Relaxed point defects in Ba4TiAs4 (P-43n)

Each is one defect in a periodic cell, named by the atoms that it adds and removes. Nearby atoms may have rearranged, and its site needn't be the most stable one. Unless it was free, the lattice is the bulk crystal's, which may come from another functional.

One As vacancy (As31Ba32Ti8, charge +3), relaxed in r2SCAN+rVV10:
71
Lattice="13.4565 0 0 0 13.4565 0 0 0 13.4565" pbc="T T T"
Ti 0.002 0.007 0.002
Ti 3.359 6.733 0.041
Ba 8.753 1.826 1.221
Ba 4.722 11.644 1.232
As 12.035 1.427 1.429
As 8.747 5.218 1.413
As 1.432 12.045 1.429
As 2.03 5.314 1.539
As 11.443 8.148 1.477
As 4.724 8.219 1.476
Ba 12.244 4.722 1.775
Ba 1.222 8.763 1.826
Ba 5.552 4.872 1.891
Ba 7.97 8.585 1.914
As 5.309 1.55 2.038
Ba 1.997 2 1.996
Ba 11.451 11.474 1.981
As 8.108 11.96 2.036
Ti 6.73 0.047 3.365
Ba 11.642 1.232 4.715
As 8.223 1.476 4.724
Ba 8.962 4.706 4.696
Ba 4.695 8.972 4.709
Ba 1.777 12.25 4.723
Ba 11.467 8.014 4.838
As 5.193 12.143 4.782
Ba 1.895 5.551 4.86
As 12.138 4.784 5.193
As 8.038 8.062 5.201
As 1.413 8.745 5.217
As 1.544 2.04 5.309
As 11.93 11.445 5.308
Ba 8.564 11.489 5.482
Ba 4.866 1.899 5.554
Ti 0.04 3.363 6.728
Ti 13.44 10.097 6.727
Ti 6.783 6.793 6.786
Ba 8.583 1.909 7.971
As 8.048 5.197 8.035
Ba 4.845 11.473 8.012
As 11.958 2.031 8.108
As 5.201 8.047 8.056
As 1.482 11.438 8.146
As 1.472 4.724 8.219
As 12.01 8.718 8.208
Ba 11.48 5.479 8.563
Ba 1.913 7.97 8.583
As 5.219 1.417 8.744
As 8.212 12.009 8.724
Ba 11.62 12.227 8.737
Ba 1.828 1.223 8.753
Ba 8.776 8.771 8.774
Ba 4.707 4.693 8.956
Ti 6.727 13.442 10.1
As 8.144 1.486 11.441
As 5.31 11.935 11.448
Ba 11.47 1.985 11.453
Ba 8.011 4.843 11.466
Ba 5.478 8.573 11.484
Ba 1.983 11.457 11.472
Ba 1.231 4.722 11.638
Ba 12.227 8.74 11.619
As 11.444 5.317 11.924
As 1.425 1.435 12.037
As 2.032 8.116 11.959
As 8.717 8.213 12.012
As 12.032 12.038 12.031
As 4.779 5.201 12.135
Ba 4.719 1.777 12.247
Ba 8.736 11.621 12.225
Ti 10.098 6.73 13.438

One As vacancy (As31Ba32Ti8, charge +1), loosely relaxed in r2SCAN+rVV10:
71
Lattice="13.4565 0 0 0 13.4565 0 0 0 13.4565" pbc="T T T"
Ti 0 0.005 0.003
Ti 3.364 6.732 0.017
Ba 8.74 1.829 1.23
Ba 4.725 11.629 1.237
As 12.034 1.428 1.428
As 8.74 5.216 1.411
As 4.729 8.228 1.434
As 1.427 12.04 1.428
As 2.025 5.32 1.538
As 11.454 8.139 1.488
Ba 12.231 4.73 1.815
Ba 1.234 8.746 1.83
As 5.315 1.534 2.022
Ba 2.002 2.007 2.002
Ba 5.526 4.899 1.986
Ba 7.97 8.576 1.961
Ba 11.454 11.462 1.988
As 8.127 11.957 2.014
Ti 6.727 0.018 3.363
Ba 11.625 1.243 4.726
As 8.226 1.443 4.72
Ba 8.794 4.742 4.736
Ba 4.735 8.798 4.737
Ba 1.814 12.236 4.729
As 5.203 12.089 4.75
Ba 1.987 5.532 4.906
Ba 11.453 7.987 4.866
As 12.086 4.753 5.205
As 8.1 8.113 5.229
As 1.413 8.745 5.214
As 1.538 2.031 5.316
As 11.938 11.455 5.312
Ba 4.905 1.993 5.524
Ba 8.558 11.458 5.483
Ti 0.016 3.366 6.728
Ti 13.447 10.095 6.725
Ti 6.779 6.784 6.775
Ba 8.576 1.963 7.965
Ba 4.868 11.453 7.982
As 11.96 2.007 8.125
As 8.101 5.234 8.098
As 5.23 8.1 8.102
As 1.49 11.45 8.142
As 1.432 4.728 8.23
As 12.026 8.721 8.217
Ba 11.447 5.481 8.557
Ba 1.962 7.971 8.577
Ba 1.831 1.234 8.741
As 5.217 1.416 8.735
Ba 8.729 8.729 8.727
As 8.219 12.024 8.727
Ba 11.617 12.219 8.733
Ba 4.736 4.735 8.793
Ti 6.724 13.45 10.092
As 8.141 1.494 11.447
Ba 7.983 4.87 11.45
Ba 5.48 8.562 11.449
As 5.307 11.944 11.448
Ba 11.46 1.992 11.453
Ba 1.987 11.457 11.464
Ba 1.24 4.731 11.627
Ba 12.217 8.735 11.615
As 11.451 5.315 11.938
As 1.425 1.433 12.036
As 2.009 8.133 11.96
As 8.725 8.224 12.023
As 12.029 12.037 12.032
As 4.749 5.212 12.085
Ba 4.725 1.816 12.232
Ba 8.729 11.622 12.22
Ti 10.095 6.727 13.446

One As vacancy (As31Ba32Ti8, charge +2, atomic moments summing to 0.6 μB), loosely relaxed in r2SCAN+rVV10:
71
Lattice="13.4565 0 0 0 13.4565 0 0 0 13.4565" pbc="T T T"
Ti 0.004 0.008 0.005
Ti 3.366 6.734 0.036
Ba 8.75 1.83 1.227
Ba 4.727 11.636 1.245
As 12.035 1.43 1.43
As 8.753 5.213 1.409
As 1.43 12.043 1.431
As 11.449 8.148 1.474
As 4.728 8.229 1.457
As 2.039 5.318 1.553
Ba 12.239 4.73 1.793
Ba 1.23 8.757 1.828
Ba 5.559 4.896 1.925
Ba 7.97 8.577 1.925
As 5.313 1.554 2.038
Ba 2.001 2.006 2.002
Ba 11.455 11.47 1.984
As 8.117 11.96 2.027
Ti 6.731 0.039 3.365
Ba 11.632 1.249 4.726
As 8.228 1.463 4.723
Ba 8.904 4.724 4.715
Ba 4.715 8.908 4.722
Ba 1.793 12.245 4.73
Ba 11.454 8.003 4.848
As 5.195 12.131 4.771
Ba 1.926 5.563 4.897
As 12.127 4.774 5.194
As 8.054 8.078 5.192
As 1.409 8.756 5.211
As 1.555 2.045 5.314
As 11.929 11.458 5.31
Ba 8.556 11.466 5.484
Ba 4.896 1.93 5.559
Ti 0.035 3.368 6.731
Ti 13.437 10.1 6.726
Ti 6.768 6.772 6.768
Ba 8.577 1.923 7.968
Ba 4.852 11.456 7.999
As 11.96 2.021 8.113
As 8.069 5.191 8.053
As 5.191 8.057 8.07
As 1.478 11.446 8.149
As 1.456 4.728 8.229
As 12.005 8.721 8.205
Ba 11.46 5.481 8.554
Ba 1.923 7.971 8.577
Ba 8.736 8.735 8.735
As 8.208 12.004 8.727
Ba 11.608 12.219 8.735
Ba 1.828 1.231 8.751
As 5.213 1.413 8.75
Ba 4.72 4.716 8.899
Ti 6.725 13.44 10.098
As 8.149 1.482 11.444
Ba 11.471 1.99 11.453
Ba 8 4.854 11.453
Ba 5.482 8.56 11.461
Ba 1.982 11.457 11.473
As 5.307 11.935 11.453
Ba 1.242 4.733 11.632
Ba 12.217 8.737 11.605
As 11.453 5.315 11.927
As 1.428 1.437 12.039
As 2.024 8.121 11.961
As 8.723 8.213 12.004
As 12.031 12.04 12.035
As 4.773 5.202 12.125
Ba 4.727 1.796 12.241
Ba 8.732 11.612 12.22
Ti 10.099 6.728 13.436

One Ba vacancy (As32Ba31Ti8, charge -2), relaxed in r2SCAN+rVV10:
71
Lattice="13.4565 0 0 0 13.4565 0 0 0 13.4565" pbc="T T T"
Ti 10.11 6.681 0.021
Ti 0.087 0.088 0.083
Ba 8.719 1.847 1.239
Ba 4.728 11.669 1.247
As 1.446 11.943 1.339
As 11.938 1.34 1.437
As 8.709 5.209 1.423
As 4.789 8.295 1.367
As 2.05 5.456 1.491
As 11.484 8.073 1.511
Ba 12.396 4.562 1.82
Ba 1.247 8.721 1.84
Ba 11.483 11.434 1.941
As 5.458 1.486 2.039
Ba 5.392 4.836 1.97
Ba 7.984 8.552 1.994
As 8.187 11.902 2.02
Ti 6.804 13.433 3.379
Ba 1.823 12.395 4.559
Ba 11.676 1.253 4.719
Ba 8.728 4.705 4.713
Ba 4.714 8.727 4.698
As 5.23 12.026 4.716
As 8.301 1.376 4.776
Ba 1.972 5.391 4.837
Ba 11.475 7.935 4.87
As 12.028 4.722 5.229
As 1.424 8.705 5.202
As 5.295 5.296 5.295
As 8.163 8.142 5.305
As 11.982 11.461 5.263
Ba 4.839 1.973 5.384
As 1.491 2.051 5.451
Ba 8.608 11.449 5.508
Ti 6.724 6.725 6.723
Ti 0.026 10.106 6.674
Ti 13.435 3.383 6.799
Ba 4.88 11.474 7.928
Ba 8.555 1.994 7.977
As 5.306 8.165 8.136
As 1.518 11.477 8.071
As 11.906 2.015 8.177
As 8.137 5.307 8.165
As 12.045 8.761 8.21
As 1.373 4.784 8.298
Ba 1.995 7.982 8.548
Ba 11.443 5.507 8.601
Ba 1.854 1.244 8.712
As 5.214 1.423 8.696
Ba 4.702 4.711 8.724
Ba 8.731 8.729 8.725
Ba 11.645 12.222 8.741
As 8.218 12.039 8.766
Ti 6.681 0.026 10.103
Ba 5.509 8.606 11.441
Ba 1.943 11.479 11.433
As 8.076 1.52 11.472
Ba 11.437 1.947 11.475
Ba 7.933 4.878 11.473
As 5.264 11.983 11.455
Ba 12.22 8.743 11.637
Ba 1.252 4.726 11.669
As 1.34 1.442 11.933
As 2.019 8.181 11.899
As 4.721 5.227 12.024
As 11.461 5.269 11.977
As 8.766 8.218 12.038
As 12.05 12.053 12.051
Ba 8.74 11.645 12.219
Ba 4.558 1.821 12.39
Ti 3.384 6.799 13.429

One Ba vacancy (As32Ba31Ti8, charge -1, atomic moments summing to 0.4 μB), relaxed in r2SCAN+rVV10:
71
Lattice="13.4565 0 0 0 13.4565 0 0 0 13.4565" pbc="T T T"
Ti 10.114 6.687 0.021
Ti 0.073 0.068 0.091
Ba 8.698 1.849 1.247
Ba 4.745 11.662 1.257
As 1.446 11.931 1.328
As 11.93 1.334 1.427
As 8.722 5.207 1.419
As 4.788 8.295 1.358
As 2.043 5.449 1.478
As 11.492 8.077 1.512
Ba 12.381 4.567 1.825
Ba 1.258 8.707 1.839
As 5.45 1.479 2.039
Ba 5.404 4.839 1.975
Ba 7.985 8.545 2.003
Ba 11.485 11.415 1.992
As 8.2 11.901 2.025
Ti 6.804 13.43 3.384
Ba 1.833 12.386 4.564
Ba 11.657 1.256 4.737
Ba 8.723 4.704 4.714
Ba 4.719 8.724 4.697
As 5.231 12.029 4.717
As 8.296 1.37 4.779
Ba 1.981 5.398 4.841
Ba 11.473 7.932 4.878
As 12.034 4.72 5.225
As 1.421 8.721 5.195
As 5.297 5.298 5.295
As 8.168 8.136 5.307
As 11.975 11.467 5.272
Ba 4.847 1.982 5.387
As 1.485 2.057 5.448
Ba 8.595 11.439 5.518
Ti 6.725 6.725 6.724
Ti 0.026 10.107 6.678
Ti 13.425 3.391 6.802
Ba 4.884 11.471 7.925
Ba 8.545 1.999 7.975
As 5.307 8.168 8.132
As 1.512 11.481 8.082
As 11.906 2.015 8.188
As 8.132 5.306 8.169
As 12.048 8.763 8.211
As 1.369 4.781 8.294
Ba 2.001 7.979 8.536
Ba 11.43 5.512 8.596
Ba 1.844 1.247 8.684
As 5.198 1.417 8.709
Ba 4.701 4.713 8.718
Ba 8.731 8.729 8.723
Ba 11.633 12.223 8.71
As 8.224 12.046 8.772
Ti 6.68 0.025 10.1
Ba 5.523 8.594 11.431
Ba 1.995 11.449 11.436
As 8.062 1.52 11.483
Ba 11.394 1.994 11.48
Ba 7.932 4.885 11.471
As 5.28 11.978 11.466
Ba 12.233 8.721 11.621
Ba 1.252 4.747 11.655
As 1.309 1.415 11.915
As 2.025 8.175 11.895
As 4.719 5.221 12.027
As 11.469 5.283 11.971
As 8.781 8.234 12.045
As 12.086 12.104 12.024
Ba 8.721 11.643 12.223
Ba 4.576 1.826 12.381
Ti 3.392 6.797 13.425

One Ti vacancy (As32Ba32Ti7, charge -3, atomic moments summing to 0.5 μB), relaxed in r2SCAN+rVV10:
71
Lattice="13.4565 0 0 0 13.4565 0 0 0 13.4565" pbc="T T T"
Ba 8.707 1.873 1.214
Ba 4.759 11.659 1.23
As 12.014 1.387 1.437
As 8.688 5.237 1.394
As 1.428 11.984 1.381
As 11.493 8.12 1.486
Ba 1.532 8.448 1.536
As 4.82 8.472 1.591
Ba 5.189 5.179 1.692
As 1.891 5.155 1.754
Ba 12.191 4.692 1.873
As 5.364 1.565 2.038
Ba 2.005 1.977 2.049
Ba 7.99 8.6 2.037
Ba 11.554 11.385 1.993
As 8.2 11.995 2.027
Ti 6.75 0.025 3.377
Ba 11.601 1.234 4.72
Ba 8.631 4.738 4.656
Ba 1.851 12.182 4.677
As 8.251 1.425 4.752
Ba 11.476 7.946 4.845
Ba 4.716 8.775 4.76
As 5.246 12.095 4.766
Ba 1.978 5.499 4.945
As 5.306 5.348 5.247
As 1.36 8.77 5.153
As 11.984 4.7 5.269
As 8.166 8.171 5.342
As 11.933 11.483 5.302
As 1.488 1.966 5.369
Ba 4.883 2.053 5.447
Ba 8.588 11.452 5.493
Ti 6.716 6.725 6.729
Ti 13.437 10.106 6.698
Ti 13.434 3.351 6.754
Ba 8.588 2.002 7.96
Ba 4.884 11.398 8.002
As 11.934 1.967 8.148
As 8.168 5.286 8.115
As 1.488 11.494 8.083
As 5.305 8.103 8.214
As 11.99 8.75 8.183
As 1.358 4.685 8.303
Ba 1.973 7.961 8.518
Ba 11.476 5.505 8.612
As 5.245 1.349 8.685
Ba 4.718 4.669 8.702
As 8.256 12.03 8.7
Ba 11.601 12.219 8.734
Ba 1.849 1.275 8.776
Ba 8.631 8.721 8.799
Ti 6.751 13.423 10.076
As 8.204 1.45 11.427
Ba 7.989 4.849 11.417
Ba 2.01 11.486 11.403
As 5.37 11.875 11.41
Ba 11.557 2.077 11.459
Ba 12.188 8.761 11.575
As 1.882 8.314 11.707
Ba 5.176 8.247 11.75
Ba 1.55 5.02 11.916
As 4.841 4.965 11.867
As 11.502 5.336 11.97
As 12.014 12.069 12.017
As 1.424 1.481 12.077
As 8.683 8.213 12.066
Ba 4.755 1.786 12.219
Ba 8.706 11.57 12.236
Ti 0.011 0.001 13.454
Ti 10.091 6.725 13.455

One interstitial As atom (As33Ba32Ti8, charge +1), relaxed in r2SCAN+rVV10:
73
Lattice="13.4565 0 0 0 13.4565 0 0 0 13.4565" pbc="T T T"
Ti 3.351 6.925 0.033
As 3.557 4.236 0.411
Ba 8.693 1.812 1.239
As 1.658 5.504 1.266
Ba 4.763 11.615 1.278
As 11.995 1.374 1.393
As 8.814 5.216 1.424
As 1.455 12.08 1.423
As 11.525 8.111 1.481
As 4.768 8.22 1.517
Ba 12.072 4.616 1.817
Ba 1.226 8.878 1.891
As 5.351 1.475 2.05
Ba 1.985 1.909 1.978
Ba 8.035 8.599 2.014
Ba 11.462 11.447 1.984
As 8.177 11.939 2.03
Ba 5.803 4.997 2.32
Ti 6.765 13.431 3.404
Ba 11.623 1.188 4.711
As 8.255 1.413 4.748
As 5.248 12.005 4.748
Ba 8.79 4.697 4.824
Ba 1.977 5.463 4.825
Ba 4.741 8.729 4.82
Ba 1.861 12.208 4.75
Ba 11.475 7.94 4.862
As 12.06 4.706 5.182
As 1.433 8.683 5.228
As 1.512 1.997 5.283
As 8.141 8.088 5.309
As 11.973 11.406 5.29
As 5.242 5.27 5.445
Ba 4.89 1.937 5.483
Ba 8.586 11.422 5.52
Ti 13.452 3.344 6.696
Ti 0.014 10.056 6.719
Ti 6.734 6.702 6.795
Ba 8.562 1.96 7.983
Ba 4.912 11.439 7.977
As 11.948 1.986 8.11
As 1.526 11.422 8.119
As 1.401 4.737 8.165
As 8.15 5.263 8.204
As 5.339 8.123 8.243
As 12.066 8.697 8.222
Ba 11.454 5.47 8.538
Ba 4.686 4.616 8.639
Ba 2.031 7.949 8.57
Ba 1.823 1.212 8.678
As 5.206 1.349 8.734
Ba 8.768 8.706 8.749
Ba 11.644 12.188 8.72
As 8.253 12.016 8.765
Ti 6.738 13.434 10.102
Ba 11.425 1.975 11.433
Ba 2.022 11.527 11.419
As 8.112 1.521 11.459
Ba 1.149 4.698 11.51
Ba 7.939 4.893 11.493
Ba 5.548 8.669 11.476
As 5.339 11.935 11.49
Ba 12.253 8.711 11.601
As 4.481 5.31 11.88
As 11.399 5.302 11.901
As 1.357 1.395 11.951
As 2.064 8.273 11.964
As 12.042 11.981 12.019
As 8.736 8.245 12.066
Ba 4.704 1.707 12.211
Ba 8.761 11.63 12.233
Ti 10.121 6.736 13.442
Ti 13.442 13.442 13.42

One interstitial As atom (As33Ba32Ti8, charge -1), loosely relaxed in r2SCAN+rVV10:
73
Lattice="13.4565 0 0 0 13.4565 0 0 0 13.4565" pbc="T T T"
Ti 0.02 0.001 0.011
Ti 3.378 6.741 0.02
Ba 8.758 1.833 1.249
Ba 4.745 11.595 1.239
As 4.747 8.232 1.436
As 1.464 12.01 1.405
As 12.115 1.388 1.498
As 2.05 5.328 1.538
As 11.488 8.201 1.52
As 8.607 5.397 1.692
Ba 1.25 8.74 1.84
As 5.324 1.484 2.007
Ba 2.016 2.002 1.993
Ba 12.324 4.79 1.953
Ba 5.461 4.861 2.032
Ba 7.971 8.559 2.035
Ba 11.466 11.475 1.995
As 8.158 11.951 2.013
Ti 6.737 13.446 3.368
Ba 11.612 1.251 4.748
As 8.233 1.39 4.749
Ba 4.732 8.712 4.734
As 5.227 12.022 4.721
Ba 1.839 12.217 4.71
Ba 8.724 4.697 4.812
Ba 2.009 5.49 4.908
Ba 11.437 7.978 4.869
As 1.417 8.725 5.23
As 1.512 1.995 5.306
As 12.069 4.743 5.257
As 5.294 5.293 5.338
As 11.964 11.466 5.305
As 8.141 8.17 5.353
Ba 4.892 1.985 5.497
Ba 8.578 11.455 5.498
Ti 0.017 3.355 6.735
Ti 0.003 10.095 6.721
Ti 6.719 6.726 6.752
Ba 8.568 1.977 7.989
Ba 4.888 11.427 7.953
As 11.956 1.995 8.141
As 8.155 5.285 8.139
As 1.508 11.447 8.142
As 1.442 4.702 8.228
As 5.282 8.125 8.191
As 12.031 8.751 8.21
Ba 11.459 5.5 8.501
Ba 1.972 7.952 8.596
Ba 1.832 1.222 8.74
As 5.206 1.392 8.72
Ba 4.722 4.703 8.728
Ba 8.737 8.72 8.745
As 8.233 12.017 8.726
Ba 11.616 12.221 8.734
Ti 6.712 13.427 10.078
As 8.104 1.473 11.434
Ba 7.848 4.947 11.366
Ba 11.45 2.014 11.483
Ba 5.487 8.578 11.475
Ba 2.007 11.465 11.459
As 5.304 11.934 11.45
Ba 1.34 4.698 11.624
Ba 12.256 8.774 11.606
As 11.778 5.591 11.719
As 1.45 1.417 12.036
As 2.039 8.173 11.972
As 8.715 8.27 12.039
As 12.024 12.073 12.027
As 4.703 5.215 12.062
Ba 4.747 1.816 12.23
Ba 8.724 11.617 12.225
As 10.163 4.375 13.275
Ti 10.124 6.816 13.449

One interstitial As atom (As33Ba32Ti8, charge -3), relaxed in r2SCAN+rVV10:
73
Lattice="13.4565 0 0 0 13.4565 0 0 0 13.4565" pbc="T T T"
Ti 0.001 0.028 -0.001
As 6.68 3.394 0.041
Ti 10.148 6.806 0.018
Ba 4.74 11.624 1.239
Ba 8.751 1.706 1.326
As 12.084 1.467 1.446
As 4.717 8.314 1.402
As 1.443 12.077 1.421
As 1.949 5.388 1.521
As 8.865 5.369 1.511
As 11.528 8.259 1.485
Ba 12.194 4.758 1.838
Ba 2.028 2.056 1.945
Ba 1.253 8.779 1.855
Ba 7.974 8.574 1.987
Ba 11.46 11.485 1.989
As 8.15 11.889 2.008
As 5.227 1.368 2.12
Ba 5.366 5.065 2.067
Ti 6.713 13.379 3.405
Ba 11.618 1.235 4.732
Ba 8.679 4.682 4.705
Ba 4.737 8.696 4.726
Ba 1.89 12.234 4.707
As 8.249 1.355 4.765
Ba 11.435 7.955 4.835
As 5.239 11.921 4.779
Ba 1.98 5.495 4.892
As 12.027 4.722 5.237
As 1.426 8.731 5.24
As 1.5 2.012 5.297
As 8.141 8.109 5.278
As 11.973 11.46 5.302
As 5.265 5.257 5.378
Ba 4.897 1.966 5.459
Ba 8.583 11.41 5.474
Ti 0.001 3.364 6.728
Ti 6.727 6.696 6.73
Ti 0.001 10.093 6.725
Ba 8.565 1.973 7.977
Ba 4.876 11.406 7.968
As 11.962 2.002 8.149
As 8.185 5.276 8.115
As 1.426 4.719 8.229
As 5.31 8.114 8.168
As 12.037 8.719 8.202
As 1.484 11.457 8.152
Ba 11.469 5.489 8.572
Ba 2.023 7.953 8.608
Ba 1.845 1.232 8.714
As 5.222 1.35 8.669
Ba 8.718 8.694 8.725
As 8.226 11.923 8.653
Ba 11.569 12.232 8.75
Ba 4.774 4.681 8.757
Ti 6.756 13.374 10.033
As 8.257 1.351 11.301
Ba 8.082 5.004 11.437
As 5.321 11.881 11.43
Ba 11.448 2.047 11.498
Ba 5.491 8.563 11.463
Ba 2.005 11.48 11.471
Ba 1.268 4.759 11.624
Ba 12.212 8.769 11.593
As 11.512 5.372 11.942
As 1.383 1.452 11.997
As 4.609 5.353 11.964
As 1.936 8.248 11.953
As 8.746 8.289 12.036
As 12.015 12.071 12.039
Ba 4.698 1.7 12.097
Ba 8.721 11.605 12.213
Ti 3.317 6.81 13.435

One interstitial As atom (As33Ba32Ti8, charge +2, atomic moments summing to 0.5 μB), relaxed in r2SCAN+rVV10:
73
Lattice="13.4565 0 0 0 13.4565 0 0 0 13.4565" pbc="T T T"
Ti 10.102 6.74 0.002
As 3.376 4.064 0.229
Ba 8.696 1.812 1.245
Ba 4.769 11.623 1.276
As 12.008 1.393 1.408
As 8.771 5.221 1.435
As 1.821 5.488 1.372
As 1.452 12.078 1.428
As 11.513 8.11 1.492
As 4.738 8.238 1.467
Ba 12.091 4.641 1.822
Ba 1.212 8.894 1.906
As 5.333 1.47 2.039
Ba 8.023 8.591 2.037
Ba 11.455 11.457 1.997
As 8.173 11.936 2.022
Ba 1.984 1.858 2.071
Ba 5.677 4.94 2.205
Ti 6.765 13.429 3.396
Ba 11.622 1.195 4.731
As 8.253 1.407 4.74
As 5.254 12.002 4.738
Ba 8.772 4.701 4.805
Ba 4.749 8.72 4.809
Ba 1.873 12.201 4.777
Ba 2.001 5.467 4.913
Ba 11.474 7.941 4.883
As 12.072 4.705 5.182
As 1.44 8.694 5.227
As 1.519 1.992 5.322
As 8.151 8.109 5.33
As 11.983 11.413 5.288
As 5.282 5.266 5.387
Ba 4.906 1.939 5.487
Ba 8.595 11.43 5.512
Ti 13.453 3.349 6.712
Ti 0.014 10.064 6.722
Ti 6.738 6.706 6.782
Ba 8.568 1.965 7.975
Ba 4.915 11.436 7.967
As 11.956 2.002 8.132
As 1.525 11.426 8.132
As 1.419 4.747 8.173
As 8.142 5.264 8.198
As 5.327 8.108 8.237
As 12.065 8.708 8.228
Ba 11.44 5.484 8.514
Ba 2.026 7.974 8.548
Ba 4.71 4.633 8.64
Ba 1.834 1.214 8.681
As 5.219 1.353 8.738
Ba 8.765 8.708 8.739
Ba 11.645 12.201 8.707
As 8.261 12.01 8.759
Ti 6.753 13.423 10.088
Ba 11.419 1.974 11.438
Ba 1.085 4.76 11.435
Ba 2.02 11.519 11.432
As 8.121 1.508 11.456
Ba 7.992 4.876 11.476
Ba 5.557 8.688 11.458
As 5.345 11.92 11.479
Ba 12.205 8.733 11.598
As 11.389 5.307 11.915
As 2.019 8.24 11.943
As 1.367 1.441 11.968
As 4.575 5.305 12.007
As 12.064 12.025 12.011
As 8.729 8.247 12.075
Ba 4.749 1.631 12.201
Ba 8.763 11.639 12.24
Ti 13.448 0.007 13.441
Ti 3.336 6.945 13.455

One interstitial As atom (As33Ba32Ti8, charge -2, atomic moments summing to 0.7 μB), loosely relaxed in r2SCAN+rVV10:
73
Lattice="13.4565 0 0 0 13.4565 0 0 0 13.4565" pbc="T T T"
Ti 10.13 6.762 0.015
As 6.15 3.069 0.459
Ba 4.802 11.662 1.21
Ba 8.779 1.747 1.295
As 4.726 8.386 1.346
As 12.118 1.488 1.431
As 11.524 8.243 1.446
As 1.506 12.125 1.398
As 1.987 5.455 1.536
As 8.882 5.367 1.578
Ba 1.262 8.819 1.84
Ba 2.146 2.121 1.857
Ba 12.231 4.762 1.857
Ba 8.004 8.61 1.989
Ba 11.503 11.492 1.976
As 8.25 11.891 1.976
As 5.332 1.384 2.07
Ba 5.41 5.287 2.213
Ti 6.862 13.365 3.405
Ba 11.643 1.242 4.71
Ba 4.745 8.749 4.729
As 5.221 11.987 4.693
Ba 1.862 12.248 4.693
As 8.312 1.392 4.768
Ba 8.701 4.687 4.77
Ba 11.439 7.963 4.822
Ba 1.97 5.508 4.917
As 1.426 8.745 5.223
As 1.517 2.052 5.256
As 12.021 4.744 5.253
As 8.134 8.091 5.288
As 11.977 11.461 5.293
Ba 4.933 1.957 5.431
As 5.248 5.255 5.445
Ba 8.609 11.403 5.477
Ti 13.454 3.372 6.718
Ti 0 10.092 6.718
Ti 6.721 6.701 6.772
Ba 4.887 11.43 7.911
Ba 8.58 2.001 7.965
As 11.965 1.99 8.119
As 5.288 8.155 8.132
As 1.491 11.456 8.138
As 1.391 4.722 8.249
As 12.03 8.713 8.192
As 8.117 5.293 8.266
As 5.259 1.344 8.628
Ba 11.422 5.479 8.601
Ba 2.011 7.954 8.588
Ba 1.836 1.233 8.653
Ba 4.735 4.681 8.744
Ba 8.72 8.669 8.742
As 8.251 11.925 8.652
Ba 11.587 12.226 8.742
Ti 6.787 13.37 10.011
As 8.272 1.338 11.311
Ba 5.507 8.552 11.41
As 5.341 11.866 11.376
Ba 11.465 2.021 11.456
Ba 2.001 11.462 11.453
Ba 1.239 4.781 11.627
Ba 12.196 8.746 11.588
Ba 7.883 4.749 11.718
As 1.341 1.47 11.941
Ba 4.569 1.607 11.923
As 4.588 5.359 11.939
As 1.928 8.233 11.939
As 11.462 5.311 11.962
As 8.715 8.203 12.039
As 12.049 12.05 12.041
Ba 8.754 11.571 12.205
Ti 0.021 0.045 13.449
Ti 3.337 6.837 13.416

One interstitial Ba atom (As32Ba33Ti8, charge +2), relaxed in r2SCAN+rVV10:
73
Lattice="13.4565 0 0 0 13.4565 0 0 0 13.4565" pbc="T T T"
Ba 6.735 3.359 0.004
Ti 3.379 6.718 0.002
Ti 0 13.431 0.001
Ba 4.764 11.603 1.242
Ba 9.155 1.505 1.405
As 4.708 8.265 1.437
As 1.504 12.03 1.353
As 12.228 1.425 1.544
As 8.75 5.208 1.453
As 2.023 5.335 1.521
As 11.462 8.098 1.499
Ba 1.257 8.724 1.834
Ba 12.248 4.743 1.853
As 5.276 1.518 2.01
Ba 2.022 2.03 2.013
Ba 7.981 8.583 1.966
Ba 11.528 11.368 2.028
As 8.172 11.915 2.032
Ba 5.321 5.209 2.417
Ti 6.733 0.009 3.35
As 8.251 1.397 4.702
Ba 8.746 4.7 4.712
As 5.227 12.084 4.722
Ba 1.823 12.226 4.694
Ba 11.666 1.207 4.821
Ba 4.703 8.816 4.793
Ba 1.907 5.525 4.936
Ba 11.424 7.963 4.904
As 12.038 4.72 5.22
As 8.081 8.152 5.221
As 1.397 8.75 5.202
As 1.512 2.016 5.307
As 11.931 11.441 5.334
Ba 4.879 1.987 5.515
As 5.187 5.304 5.494
Ba 8.562 11.461 5.479
Ti 0.002 3.366 6.728
Ti 6.728 6.755 6.727
Ti 0 10.094 6.728
Ba 8.583 1.985 7.935
As 8.268 5.306 7.966
Ba 4.891 11.464 7.976
As 11.951 2.01 8.148
As 1.523 11.44 8.127
As 1.42 4.72 8.238
As 5.378 8.156 8.229
As 12.065 8.741 8.249
Ba 11.548 5.523 8.521
Ba 2.036 7.963 8.547
Ba 1.796 1.207 8.634
As 5.212 1.397 8.742
Ba 4.714 4.702 8.743
Ba 8.757 8.814 8.656
As 8.232 12.084 8.734
Ba 11.634 12.225 8.767
Ti 6.726 0.011 10.101
Ba 8.142 5.208 11.041
As 8.187 1.523 11.438
Ba 11.442 2.032 11.44
Ba 1.931 11.372 11.433
As 5.282 11.921 11.422
Ba 5.485 8.586 11.486
Ba 1.212 4.746 11.601
Ba 12.208 8.727 11.618
As 1.237 1.424 11.917
As 11.442 5.337 11.934
As 2.01 8.097 11.95
Ba 4.31 1.522 12.038
As 4.719 5.204 12.003
As 8.762 8.266 12.012
As 11.944 12.04 12.107
Ba 8.691 11.6 12.21
Ti 10.088 6.719 13.451
